Relaxed structures from a DFT study of an O vacancy holding one H in amorphous In2O3

They can include metastable forms and reference structures, such as a clean host or a free molecule. Learned potentials proposed many of the starting structures, and made any amorphous part.

A periodic cell (HIn72O107, charge +1), relaxed in r2SCAN:
180
Lattice="13.4333 0 0 0 13.4333 0 0 0 13.4333" pbc="T T T"
O 11.968 0.332 0.127
In 13.079 8.041 0.074
O 6.761 3.106 0.246
In 9.897 6.655 0.203
In 2.048 10.782 0.184
In 7.495 1.201 0.347
O 5.558 7.395 0.395
O 1.006 3.974 0.466
O 3.891 4.707 0.741
In 12.505 4.743 0.868
O 3.019 12.437 0.926
O 11.141 8.399 1.038
In 12.658 11.848 0.96
O 0.495 9.659 1.135
O 5.977 13.37 1.273
In 2.736 2.909 1.434
In 7.88 4.443 1.371
O 6.119 10.096 1.441
O 1.087 1.433 1.523
In 7.299 8.317 1.462
O 3.456 9.633 1.536
In 10.525 0.886 1.633
In 7.493 11.788 1.686
O 8.431 6.536 1.821
O 11.879 2.626 1.899
O 0.049 6.529 1.926
O 8.77 9.996 1.906
O 10.886 5.395 1.974
O 8.551 0.302 2.132
In 4.812 6.255 2.052
In 1.912 8.307 2.097
O 11.034 12.207 2.44
O 9.026 3.107 2.478
O 6.263 4.931 2.633
O 0.432 12.134 2.63
In 2.152 13.248 2.649
O 3.571 1.471 2.778
O 2.945 6.641 2.841
In 11.532 7.223 2.775
In 4.725 10.451 3.062
O 1.84 3.589 3.243
In 5.289 0.36 3.322
In 0.075 2.212 3.296
O 6.369 2.122 3.355
O 6.349 7.696 3.365
In 10.16 10.171 3.407
In 10.705 3.839 3.538
In 1.138 5.583 3.499
O 6.363 11.856 3.535
H 12.222 0.834 3.78
O 3.658 12.185 3.816
In 8.297 1.632 3.939
O 9.97 8.016 3.941
O 1.359 8.829 4.04
In 8.178 6.745 4.069
In 12.424 12.43 4.127
O 12.739 3.939 4.295
O 12 10.399 4.321
In 6.058 3.939 4.444
O 1.338 0.914 4.526
O 12.505 6.968 4.553
O 10.245 2.034 4.661
In 3.042 2.369 4.667
O 9.599 5.212 4.804
O 4.662 9.439 4.881
O 9.059 10.792 4.982
O 4.171 4.067 5.219
In 12.986 8.888 5.233
O 7.84 0.24 5.439
O 4.583 0.971 5.42
In 7.259 11.713 5.416
O 1.455 5.642 5.463
O 6.811 5.699 5.487
In 5.852 7.821 5.637
In 2.721 8.893 5.564
O 7.345 2.876 5.782
In 10.812 6.659 5.858
O 7.997 7.997 5.98
In 3.636 12.364 5.961
O 12.427 13.004 6.211
In 0.197 4.158 6.329
In 10.884 1.504 6.51
O 1.979 2.832 6.471
O 3.823 7.341 6.526
O 2.415 10.737 6.528
In 0.68 0.802 6.648
In 3.182 5.313 6.553
In 6.394 1.112 6.657
In 8.37 4.394 6.657
O 11.242 8.547 6.706
In 9.311 9.58 6.673
O 5.55 12.133 6.701
O 0.831 8.575 6.809
O 12.243 5.569 7.01
O 12.715 2.383 7.103
O 2.537 0.1 7.3
O 7.755 10.936 7.317
O 9.529 5.957 7.479
O 9.867 3.087 7.729
In 3.249 1.925 7.879
O 1.451 5.285 7.946
O 6.01 8.175 7.875
In 0.298 6.983 8.041
O 10.35 0.242 8.071
O 5.262 2.203 8.12
In 7.779 7.062 8.124
O 10.421 10.902 8.109
In 1.508 10.099 8.323
In 12.024 12.254 8.345
In 5.963 10.736 8.373
O 7.551 0.67 8.484
In 10.994 4.768 8.516
O 4.035 5.233 8.55
O 7.308 4.889 8.562
In 4.106 7.801 8.734
O 9.093 8.581 8.671
In 8.833 12.117 8.747
O 0.146 0.316 8.801
In 11.167 8.915 8.955
O 4.171 9.945 9.02
O 12.883 10.277 8.98
O 1.947 8.126 9.118
In 9.307 1.652 9.336
In 5.551 4.073 9.312
O 2.079 2.67 9.416
O 12.136 7.048 9.372
O 12.794 4.152 9.54
In 12.997 2.135 9.66
O 5.497 12.401 9.74
In 2.248 4.82 9.776
O 1.847 11.354 9.9
In 6.107 0.959 9.995
O 7.634 10.73 9.96
O 7.634 6.988 10.373
O 10.322 4.963 10.514
O 11.068 1.747 10.615
In 3.804 11.381 10.605
O 12.104 12.435 10.559
O 8.963 13.133 10.614
O 4.953 2.539 10.689
O 8.331 2.895 10.707
In 8.191 5.001 10.739
O 3.914 7.134 10.757
In 8.377 8.922 10.758
In 0.888 12.917 10.825
In 12.401 5.636 10.993
O 10.484 9.408 11.019
O 1.094 5.993 11.142
In 2.81 2.02 11.295
O 6.069 4.992 11.322
In 2.015 8.1 11.261
In 12.411 10.488 11.268
O 3.073 13.364 11.348
O 0.665 1.525 11.491
O 3.099 4.159 11.59
In 5.811 7.06 11.635
O 0.042 8.784 11.627
In 7.048 11.923 11.555
O 6.287 9.065 11.681
In 10.647 13.303 11.859
In 10.105 3.158 12.005
O 6.419 0.488 12.056
O 3.082 9.786 12.066
O 5.1 11.505 12.371
In 5.074 3.629 12.626
O 12.063 3.59 12.597
O 0.491 11.733 12.589
O 8.978 4.876 12.921
O 11.928 6.344 12.886
In 2.208 5.44 12.993
O 8.637 8.249 12.98
O 11.252 11.239 12.963
O 9.534 1.407 13.158
O 3.76 1.982 13.239
In 4.907 9.553 13.216
O 8.327 11.614 13.166
In 4.461 13.372 13.175
In 13.252 1.984 13.369
O 1.844 7.43 13.414
In 9.747 9.974 13.408

A periodic cell (HIn72O107, charge +1), relaxed in HSE06:
180
Lattice="13.4333 0 0 0 13.4333 0 0 0 13.4333" pbc="T T T"
In 9.742 9.986 0.035
O 11.957 0.311 0.09
In 13.1 8.025 0.08
O 6.76 3.114 0.239
In 9.91 6.658 0.206
In 2.055 10.769 0.182
In 7.491 1.211 0.343
O 5.562 7.39 0.395
O 0.996 3.96 0.458
O 3.864 4.676 0.696
In 12.513 4.75 0.847
O 3.005 12.431 0.926
O 11.169 8.346 1.047
In 12.662 11.867 0.954
O 0.541 9.621 1.138
O 5.973 13.378 1.273
In 2.723 2.877 1.417
In 7.865 4.463 1.362
O 1.07 1.426 1.528
In 7.299 8.306 1.489
O 3.474 9.634 1.543
O 6.128 10.088 1.458
In 10.521 0.842 1.619
In 7.479 11.798 1.698
O 8.439 6.531 1.805
O 11.839 2.54 1.946
O 0.056 6.498 1.941
O 8.776 10.019 1.938
O 10.908 5.371 1.965
In 4.772 6.205 1.965
O 8.537 0.325 2.127
In 1.935 8.316 2.108
O 11.051 12.26 2.431
O 8.974 3.174 2.527
O 6.224 4.941 2.601
O 0.422 12.143 2.626
In 2.152 13.236 2.654
O 3.56 1.453 2.771
O 2.954 6.635 2.797
In 11.54 7.184 2.785
In 4.734 10.445 3.078
O 1.848 3.568 3.217
In 5.284 0.368 3.326
In 0.064 2.195 3.304
O 6.35 2.129 3.375
O 6.442 7.73 3.401
In 10.698 3.828 3.535
In 1.19 5.551 3.459
In 10.131 10.131 3.46
O 6.357 11.866 3.543
O 3.654 12.173 3.825
H 12.226 0.834 3.91
In 8.281 1.653 3.927
O 9.976 8.012 3.913
In 8.212 6.758 4.084
O 1.373 8.819 4.051
In 12.418 12.426 4.127
O 12.736 3.931 4.264
O 11.992 10.396 4.29
In 6.052 3.964 4.424
O 1.348 0.93 4.522
O 12.475 6.992 4.576
O 10.209 2.048 4.678
In 3.044 2.37 4.659
O 9.626 5.236 4.814
O 4.652 9.381 4.854
O 9.034 10.79 5.011
O 4.166 4.078 5.183
In 12.982 8.896 5.213
O 7.802 0.275 5.429
O 4.581 0.973 5.411
O 1.453 5.622 5.425
In 7.26 11.75 5.427
O 6.826 5.701 5.462
In 5.87 7.801 5.635
In 2.723 8.891 5.578
O 7.321 2.913 5.789
In 10.816 6.665 5.892
O 8.016 7.991 6.005
In 3.626 12.378 5.961
O 12.478 12.931 6.234
In 0.182 4.17 6.288
In 10.866 1.535 6.512
O 1.995 2.871 6.46
In 3.165 5.296 6.539
O 3.788 7.328 6.539
In 0.66 0.799 6.633
O 2.463 10.719 6.565
In 6.385 1.16 6.652
In 8.358 4.415 6.651
O 11.209 8.567 6.702
In 9.277 9.589 6.703
O 5.536 12.129 6.682
O 0.8 8.601 6.804
O 12.715 2.38 7.014
O 12.234 5.555 7.026
O 2.519 0.131 7.264
O 7.75 10.983 7.34
O 9.526 5.943 7.495
O 9.857 3.087 7.731
O 5.998 8.066 7.838
In 3.226 1.947 7.869
O 1.434 5.306 7.929
In 0.314 7.002 8.026
O 10.353 0.26 8.059
O 5.235 2.174 8.13
In 7.791 7.061 8.142
O 10.416 10.922 8.112
In 1.47 10.121 8.318
In 12.024 12.269 8.343
In 5.968 10.841 8.387
O 7.545 0.695 8.496
In 10.989 4.733 8.513
O 3.991 5.093 8.518
O 7.304 4.885 8.573
In 4.106 7.857 8.713
O 9.079 8.595 8.681
O 0.123 0.342 8.815
In 8.851 12.124 8.772
In 11.161 8.942 8.932
O 12.876 10.306 8.977
O 1.959 8.176 9.111
O 4.263 9.957 9.06
In 9.306 1.658 9.336
In 5.555 4.064 9.308
O 2.061 2.638 9.425
O 12.172 7.107 9.351
O 12.776 4.138 9.559
In 13.011 2.134 9.718
In 2.226 4.781 9.742
O 5.48 12.427 9.758
O 1.874 11.38 9.874
In 6.103 0.958 9.998
O 7.643 10.756 9.993
O 7.651 6.998 10.389
O 10.336 4.995 10.502
O 11.067 1.76 10.614
In 3.806 11.376 10.619
O 12.112 12.418 10.575
O 8.988 13.15 10.61
O 4.97 2.539 10.691
O 8.373 2.922 10.708
In 8.202 5.014 10.742
O 3.936 7.151 10.707
In 8.392 8.934 10.77
In 0.885 12.897 10.835
In 12.399 5.705 10.94
O 10.498 9.41 10.971
O 1.099 5.988 11.095
In 2.814 2.001 11.293
O 6.069 5.001 11.319
In 2.027 8.091 11.253
In 12.391 10.468 11.279
O 3.073 13.356 11.366
O 0.67 1.501 11.517
O 3.081 4.136 11.563
In 5.811 7.068 11.613
O 0.064 8.793 11.648
In 7.051 11.926 11.586
O 6.312 9.052 11.72
In 10.667 13.343 11.829
In 10.102 3.167 12.017
O 6.432 0.481 12.056
O 3.095 9.774 12.076
O 5.103 11.504 12.376
In 5.075 3.62 12.608
O 0.5 11.72 12.598
O 12.036 3.535 12.656
O 8.987 4.891 12.916
O 11.952 6.329 12.862
In 2.181 5.405 12.951
O 8.677 8.271 12.995
O 11.278 11.173 12.995
O 9.527 1.408 13.161
O 3.765 1.973 13.229
In 4.924 9.556 13.227
O 8.318 11.607 13.192
In 4.454 13.361 13.187
In 13.238 1.961 13.386
O 1.847 7.386 13.389

A periodic cell (HIn72O107, charge +1), relaxed in r2SCAN:
180
Lattice="13.4333 0 0 0 13.4333 0 0 0 13.4333" pbc="T T T"
O 11.963 0.239 0.11
In 13.047 8.098 0.075
In 2.066 10.807 0.133
O 6.73 3.086 0.24
In 9.876 6.625 0.17
In 7.47 1.19 0.364
O 1.065 4.036 0.425
O 5.533 7.405 0.383
O 3.921 4.741 0.705
In 12.61 4.859 0.932
In 12.674 11.762 0.943
O 2.959 12.488 0.901
O 11.1 8.427 1.024
O 0.463 9.769 1.098
O 5.942 13.354 1.262
In 2.765 2.967 1.433
In 7.81 4.461 1.351
O 6.082 10.081 1.436
O 1.09 1.53 1.545
In 7.262 8.309 1.464
O 3.42 9.656 1.51
In 10.465 0.665 1.613
In 7.448 11.763 1.675
O 10.764 5.466 1.793
O 8.35 6.538 1.813
O 0.066 6.83 1.877
O 8.727 9.977 1.908
In 4.783 6.269 2.057
In 1.86 8.333 2.065
O 8.489 0.243 2.156
O 11.746 2.107 2.315
O 8.934 3.124 2.464
O 11.038 12.155 2.509
O 6.191 4.902 2.631
O 0.363 12.245 2.631
In 2.127 13.297 2.642
In 11.501 7.184 2.749
O 3.572 1.473 2.774
O 2.909 6.668 2.83
O 12.805 4.394 3.044
In 4.68 10.459 3.045
In 5.28 0.351 3.313
In 0.153 2.395 3.32
O 1.99 3.64 3.293
O 6.375 2.095 3.373
In 10.694 3.797 3.355
O 6.309 7.669 3.384
In 10.14 10.11 3.392
In 1.103 5.632 3.475
O 6.326 11.841 3.53
O 3.615 12.185 3.797
O 9.964 7.985 3.925
In 8.32 1.636 3.958
In 8.186 6.704 4.049
O 1.355 8.862 4.022
In 12.423 12.337 4.147
O 11.989 10.327 4.31
In 6.069 3.915 4.449
O 1.252 0.903 4.479
O 12.512 6.917 4.526
O 10.252 2.115 4.719
In 3.067 2.36 4.681
O 9.674 5.172 4.739
O 4.661 9.474 4.88
O 9.055 10.77 4.96
H 12.972 2.999 5.066
In 12.987 8.828 5.211
O 4.225 4.003 5.335
O 7.856 0.217 5.431
O 4.575 0.941 5.417
In 7.257 11.697 5.392
O 1.427 5.526 5.456
O 6.871 5.654 5.468
In 2.724 8.905 5.537
In 5.857 7.835 5.604
O 7.361 2.844 5.785
In 10.839 6.6 5.845
O 7.995 7.976 5.95
In 3.642 12.34 5.944
O 12.358 13.175 6.043
In 10.918 1.549 6.543
O 1.99 2.711 6.505
In 0.274 4.066 6.502
In 3.198 5.331 6.528
O 3.824 7.344 6.483
O 2.39 10.736 6.504
In 0.685 0.812 6.643
In 6.404 1.085 6.649
In 8.407 4.358 6.635
In 9.306 9.552 6.641
O 11.243 8.51 6.676
O 5.556 12.134 6.694
O 0.844 8.553 6.781
O 12.262 5.496 7.006
O 2.524 0.047 7.292
O 7.757 10.918 7.293
O 12.717 2.343 7.413
O 9.551 5.928 7.46
O 9.875 3.085 7.766
O 6.013 8.148 7.839
In 3.273 1.843 7.92
O 1.467 5.26 7.946
In 0.32 6.97 8.007
O 10.371 0.241 8.079
O 5.278 2.172 8.118
In 7.784 7.034 8.09
O 10.424 10.906 8.058
In 1.51 10.096 8.304
In 5.973 10.734 8.359
In 12.003 12.251 8.4
O 7.568 0.657 8.478
O 7.322 4.867 8.54
O 4.042 5.254 8.538
In 11.011 4.752 8.553
O 9.09 8.569 8.63
In 4.12 7.792 8.719
In 8.826 12.119 8.715
O 0.154 0.223 8.795
In 11.164 8.926 8.908
O 4.183 9.94 8.992
O 12.884 10.279 8.953
O 1.956 8.119 9.086
In 5.554 4.069 9.284
O 12.141 7.068 9.304
In 9.32 1.641 9.359
O 2.075 2.648 9.413
In 12.986 2.12 9.648
O 12.814 4.178 9.633
O 5.506 12.401 9.728
In 2.265 4.808 9.775
O 7.64 10.727 9.939
O 1.856 11.327 9.894
In 6.124 0.962 9.994
O 7.635 6.982 10.337
O 10.343 4.978 10.549
In 3.814 11.383 10.58
O 12.072 12.415 10.569
O 8.962 13.118 10.597
O 11.076 1.761 10.654
O 4.947 2.537 10.668
O 8.34 2.884 10.72
In 8.199 4.993 10.724
O 3.928 7.15 10.746
In 8.382 8.911 10.726
In 0.891 12.904 10.804
In 12.432 5.768 10.955
O 10.488 9.391 10.962
O 1.134 6.033 11.103
In 2.018 8.118 11.234
In 2.779 2.027 11.313
O 6.07 4.992 11.291
In 12.393 10.47 11.26
O 3.067 13.37 11.323
O 0.638 1.514 11.5
In 7.044 11.911 11.546
O 3.11 4.164 11.576
In 5.825 7.059 11.618
O 0.02 8.759 11.597
O 6.292 9.068 11.662
In 10.63 13.291 11.857
O 3.09 9.798 12.029
O 6.415 0.477 12.052
In 10.086 3.15 12.064
O 5.09 11.506 12.367
O 0.485 11.719 12.54
In 5.074 3.63 12.592
O 8.905 4.871 12.89
O 11.959 6.351 12.861
O 8.622 8.219 12.944
O 11.933 3.465 12.952
In 2.252 5.496 12.964
O 11.237 11.181 12.973
O 9.502 1.336 13.166
O 3.754 1.993 13.234
In 4.895 9.538 13.191
O 8.314 11.59 13.164
In 4.445 13.379 13.159
In 13.224 1.912 13.406
O 1.878 7.488 13.374
In 9.718 9.934 13.416

A periodic cell (HIn72O107, charge +1), relaxed in HSE06:
180
Lattice="13.4333 0 0 0 13.4333 0 0 0 13.4333" pbc="T T T"
O 11.965 0.233 0.115
In 13.07 8.068 0.079
In 9.716 9.941 0.052
In 2.072 10.788 0.136
O 6.736 3.089 0.237
In 9.887 6.626 0.181
In 7.468 1.192 0.36
O 1.046 4.016 0.378
O 5.535 7.402 0.392
O 3.892 4.709 0.654
In 12.606 4.848 0.925
In 12.682 11.753 0.929
O 2.951 12.475 0.898
O 11.127 8.389 1.011
O 0.488 9.74 1.095
O 5.941 13.364 1.263
In 2.748 2.938 1.395
In 7.804 4.474 1.352
O 1.067 1.524 1.521
In 7.254 8.302 1.506
O 3.423 9.647 1.52
O 6.08 10.077 1.458
In 10.458 0.639 1.603
In 7.434 11.77 1.694
O 10.78 5.472 1.796
O 8.351 6.537 1.8
O 0.076 6.811 1.895
O 8.721 9.988 1.941
In 4.738 6.22 1.978
In 1.866 8.325 2.074
O 8.481 0.262 2.163
O 8.921 3.168 2.489
O 11.026 12.124 2.485
O 11.672 1.969 2.553
O 6.154 4.909 2.6
O 0.35 12.259 2.613
In 2.127 13.286 2.636
O 3.563 1.46 2.751
O 2.906 6.649 2.79
In 11.502 7.174 2.754
O 12.799 4.349 3.014
In 4.677 10.456 3.058
O 1.988 3.622 3.243
In 5.278 0.371 3.313
In 0.148 2.372 3.302
O 6.36 2.115 3.395
In 10.686 3.792 3.386
In 1.118 5.591 3.439
O 6.394 7.696 3.424
In 10.126 10.124 3.434
O 6.312 11.859 3.54
O 3.605 12.177 3.801
O 9.974 8.022 3.889
In 8.303 1.671 3.957
O 1.361 8.854 4.03
In 8.226 6.736 4.067
In 12.394 12.362 4.106
O 11.98 10.36 4.342
In 6.06 3.955 4.438
O 1.27 0.925 4.451
O 12.484 6.936 4.54
In 3.063 2.369 4.652
O 9.7 5.226 4.738
O 10.125 2.264 4.848
O 4.65 9.422 4.852
O 9.026 10.778 4.986
H 12.968 3.018 5.068
In 12.98 8.838 5.192
O 4.204 4.024 5.287
O 7.817 0.254 5.421
O 4.561 0.953 5.407
O 1.427 5.507 5.417
O 6.893 5.661 5.446
In 7.255 11.736 5.401
In 2.722 8.903 5.544
In 5.876 7.812 5.602
O 7.303 2.885 5.812
In 10.849 6.606 5.884
In 3.628 12.352 5.934
O 12.334 13.271 5.949
O 8.019 7.975 5.972
O 1.985 2.727 6.477
In 0.264 4.085 6.478
In 3.187 5.328 6.51
O 3.786 7.338 6.492
O 2.44 10.715 6.539
In 0.662 0.84 6.603
In 6.392 1.123 6.647
In 10.923 1.561 6.554
In 8.42 4.348 6.631
O 11.212 8.527 6.674
In 9.274 9.563 6.662
O 5.54 12.148 6.676
O 0.811 8.576 6.778
O 12.258 5.495 7.034
O 2.486 0.068 7.237
O 7.749 10.965 7.314
O 12.724 2.354 7.415
O 9.552 5.902 7.472
O 9.875 3.08 7.8
O 6.003 8.017 7.797
In 3.259 1.849 7.872
O 1.456 5.277 7.923
In 0.342 6.991 8.005
O 10.381 0.252 8.087
O 5.251 2.137 8.129
In 7.802 7.019 8.102
O 10.418 10.928 8.064
In 1.474 10.113 8.297
In 5.977 10.841 8.371
O 7.569 0.672 8.495
O 4.01 5.141 8.508
In 11.983 12.261 8.46
In 11.013 4.72 8.563
O 7.331 4.851 8.56
O 9.077 8.578 8.634
In 4.127 7.833 8.699
In 8.837 12.127 8.743
O 0.132 0.211 8.786
In 11.159 8.944 8.883
O 4.282 9.941 9.032
O 12.877 10.306 8.956
O 1.973 8.166 9.078
In 5.561 4.063 9.277
O 12.181 7.123 9.294
In 9.328 1.643 9.375
O 2.083 2.612 9.393
In 12.995 2.111 9.632
O 12.809 4.167 9.662
In 2.251 4.763 9.735
O 5.488 12.422 9.746
O 1.891 11.342 9.866
In 6.126 0.953 9.999
O 7.651 10.749 9.976
O 7.654 6.987 10.351
O 10.36 5.007 10.545
In 3.823 11.365 10.597
O 12.089 12.401 10.608
O 8.999 13.132 10.6
O 11.097 1.77 10.665
O 4.983 2.537 10.669
O 8.392 2.904 10.74
In 8.213 5 10.733
O 3.955 7.168 10.703
In 8.404 8.917 10.737
In 0.901 12.876 10.801
In 12.442 5.82 10.914
O 10.51 9.394 10.907
O 1.152 6.031 11.046
In 2.035 8.106 11.227
In 2.808 2.003 11.281
O 6.074 5.001 11.295
In 12.375 10.443 11.277
O 3.071 13.355 11.335
O 0.657 1.491 11.469
O 3.097 4.135 11.537
In 5.831 7.066 11.6
O 0.044 8.763 11.618
In 7.049 11.902 11.583
O 6.316 9.055 11.706
In 10.652 13.324 11.852
O 3.101 9.784 12.043
O 6.43 0.462 12.051
In 10.092 3.154 12.081
O 5.093 11.5 12.375
O 0.499 11.706 12.545
In 5.083 3.62 12.576
O 11.993 6.314 12.845
O 8.923 4.878 12.893
In 2.226 5.459 12.909
O 8.672 8.239 12.943
O 11.247 11.138 12.992
O 11.869 3.364 13.098
O 9.499 1.323 13.175
O 3.759 1.98 13.21
In 4.909 9.535 13.207
O 8.305 11.583 13.198
In 4.44 13.366 13.168
In 13.256 1.879 13.351
O 1.877 7.441 13.351

A periodic cell (HIn72O107, charge +1), relaxed in r2SCAN:
180
Lattice="13.4333 0 0 0 13.4333 0 0 0 13.4333" pbc="T T T"
In 9.838 10 0.006
In 13.108 8.027 0.058
In 9.923 6.665 0.225
O 6.737 3.095 0.282
In 1.98 10.769 0.28
In 7.48 1.186 0.354
O 1.049 3.949 0.393
O 5.561 7.361 0.387
O 3.933 4.663 0.745
In 12.527 4.775 0.874
O 3.074 12.395 0.928
In 12.745 12.376 0.979
O 11.147 8.359 1.053
O 0.584 9.49 1.168
In 7.947 4.395 1.321
O 5.982 13.365 1.288
O 1.047 1.318 1.406
In 2.712 2.836 1.372
In 7.299 8.317 1.384
O 6.137 10.101 1.433
In 10.485 1.284 1.59
O 3.497 9.615 1.565
O 8.386 6.497 1.736
In 7.504 11.787 1.679
O 11.978 2.861 1.814
O 8.772 9.997 1.909
O 10.895 5.447 2.015
O 0.113 6.426 1.961
O 8.643 0.253 2.1
In 4.928 6.196 2.052
In 1.996 8.237 2.096
O 9.152 3.018 2.38
O 0.589 11.884 2.518
In 2.181 13.185 2.631
O 6.441 4.926 2.743
O 11.92 0.16 2.782
O 3.552 1.427 2.763
O 3.06 6.583 2.834
In 11.637 7.258 2.787
In 4.765 10.413 3.078
In 13.37 2.029 3.179
O 1.774 3.466 3.164
In 5.29 0.337 3.336
O 6.341 7.68 3.309
O 6.41 2.082 3.355
In 1.321 5.494 3.416
O 6.386 11.843 3.545
In 10.723 3.891 3.591
In 9.896 9.784 3.582
O 11.84 10.283 3.792
O 3.686 12.165 3.836
In 8.335 1.559 3.929
O 9.849 7.738 3.938
In 8.047 6.528 3.961
O 1.43 8.791 4.024
In 12.721 12.198 4.229
O 1.133 0.763 4.426
O 12.694 3.687 4.38
In 6.02 3.862 4.494
O 10.252 2.034 4.63
In 2.957 2.338 4.608
O 12.467 7.158 4.615
O 9.532 5.142 4.838
O 4.721 9.442 4.915
O 9.035 10.774 5.084
O 4.098 4.039 5.173
In 13.009 9.127 5.16
O 7.831 0.22 5.446
O 4.53 1.003 5.417
O 1.442 5.565 5.391
O 6.74 5.684 5.513
H 0.194 11.033 5.453
In 7.226 11.698 5.452
In 2.739 8.885 5.574
In 5.886 7.822 5.679
O 7.335 2.859 5.808
In 10.736 6.762 5.839
In 3.638 12.333 5.974
O 7.999 7.999 6.059
O 12.277 13.183 6.137
In 0.15 4.138 6.301
O 1.878 2.716 6.382
In 10.883 1.49 6.485
In 3.169 5.337 6.524
O 3.833 7.333 6.524
In 0.618 0.803 6.639
In 6.378 1.093 6.663
In 8.354 4.406 6.668
O 11.201 8.661 6.695
O 2.595 10.659 6.652
O 5.553 12.208 6.738
O 0.806 8.609 6.782
In 9.262 9.597 6.823
O 12.208 5.604 6.939
O 2.479 0.075 7.243
O 12.681 2.404 7.231
O 7.715 10.963 7.376
O 9.514 5.993 7.475
O 9.862 3.118 7.696
In 3.256 1.898 7.767
O 1.423 5.289 7.875
O 5.999 8.179 7.914
In 0.255 6.996 7.957
O 10.316 0.263 8.092
O 5.246 2.217 8.095
In 7.784 7.091 8.168
O 10.38 10.936 8.206
In 1.461 10.091 8.328
In 5.939 10.747 8.428
In 11.977 12.279 8.401
O 7.542 0.686 8.479
In 11.001 4.812 8.478
O 4.004 5.243 8.529
O 7.285 4.916 8.564
In 4.088 7.803 8.744
O 0.119 0.273 8.785
O 9.139 8.575 8.795
In 8.792 12.17 8.79
In 11.208 8.971 9.032
O 12.867 10.336 9.01
O 1.932 8.12 9.107
O 4.206 9.923 9.128
In 9.288 1.717 9.29
O 2.123 2.674 9.318
In 5.521 4.084 9.295
O 12.14 7.074 9.36
O 12.809 4.192 9.505
In 12.965 2.156 9.551
In 2.194 4.816 9.721
O 5.491 12.415 9.766
O 1.835 11.351 9.905
In 6.134 0.959 10.011
O 7.638 10.734 10
O 7.622 7.015 10.408
O 10.309 4.994 10.472
O 11.054 1.799 10.559
In 3.78 11.378 10.641
O 12.071 12.47 10.622
O 8.903 13.194 10.643
O 4.983 2.538 10.677
O 8.303 2.924 10.673
In 8.171 5.023 10.716
O 3.904 7.146 10.77
In 8.38 8.946 10.842
In 0.896 12.94 10.799
In 12.409 5.628 10.989
O 1.098 5.997 11.115
In 2.848 2.021 11.203
O 10.499 9.535 11.174
O 6.058 4.999 11.312
In 2.008 8.118 11.256
O 3.067 13.373 11.331
O 0.688 1.573 11.372
In 12.413 10.589 11.443
O 3.117 4.15 11.523
In 5.794 7.071 11.639
O 0.043 8.854 11.636
In 7.039 11.914 11.591
O 6.295 9.071 11.754
In 10.591 13.401 11.844
In 10.125 3.225 11.931
O 6.403 0.487 12.077
O 3.032 9.812 12.117
O 5.097 11.505 12.379
O 12.085 3.706 12.513
In 5.086 3.62 12.606
O 0.507 11.848 12.644
O 9.01 4.886 12.895
In 2.269 5.421 12.939
O 11.948 6.37 12.879
O 8.679 8.282 12.998
O 9.469 1.533 13.117
O 3.76 1.97 13.191
In 13.322 2.117 13.224
In 4.866 9.566 13.237
O 11.307 11.391 13.228
O 8.357 11.608 13.17
In 4.458 13.368 13.167
O 11.895 0.599 13.422
O 1.881 7.376 13.388
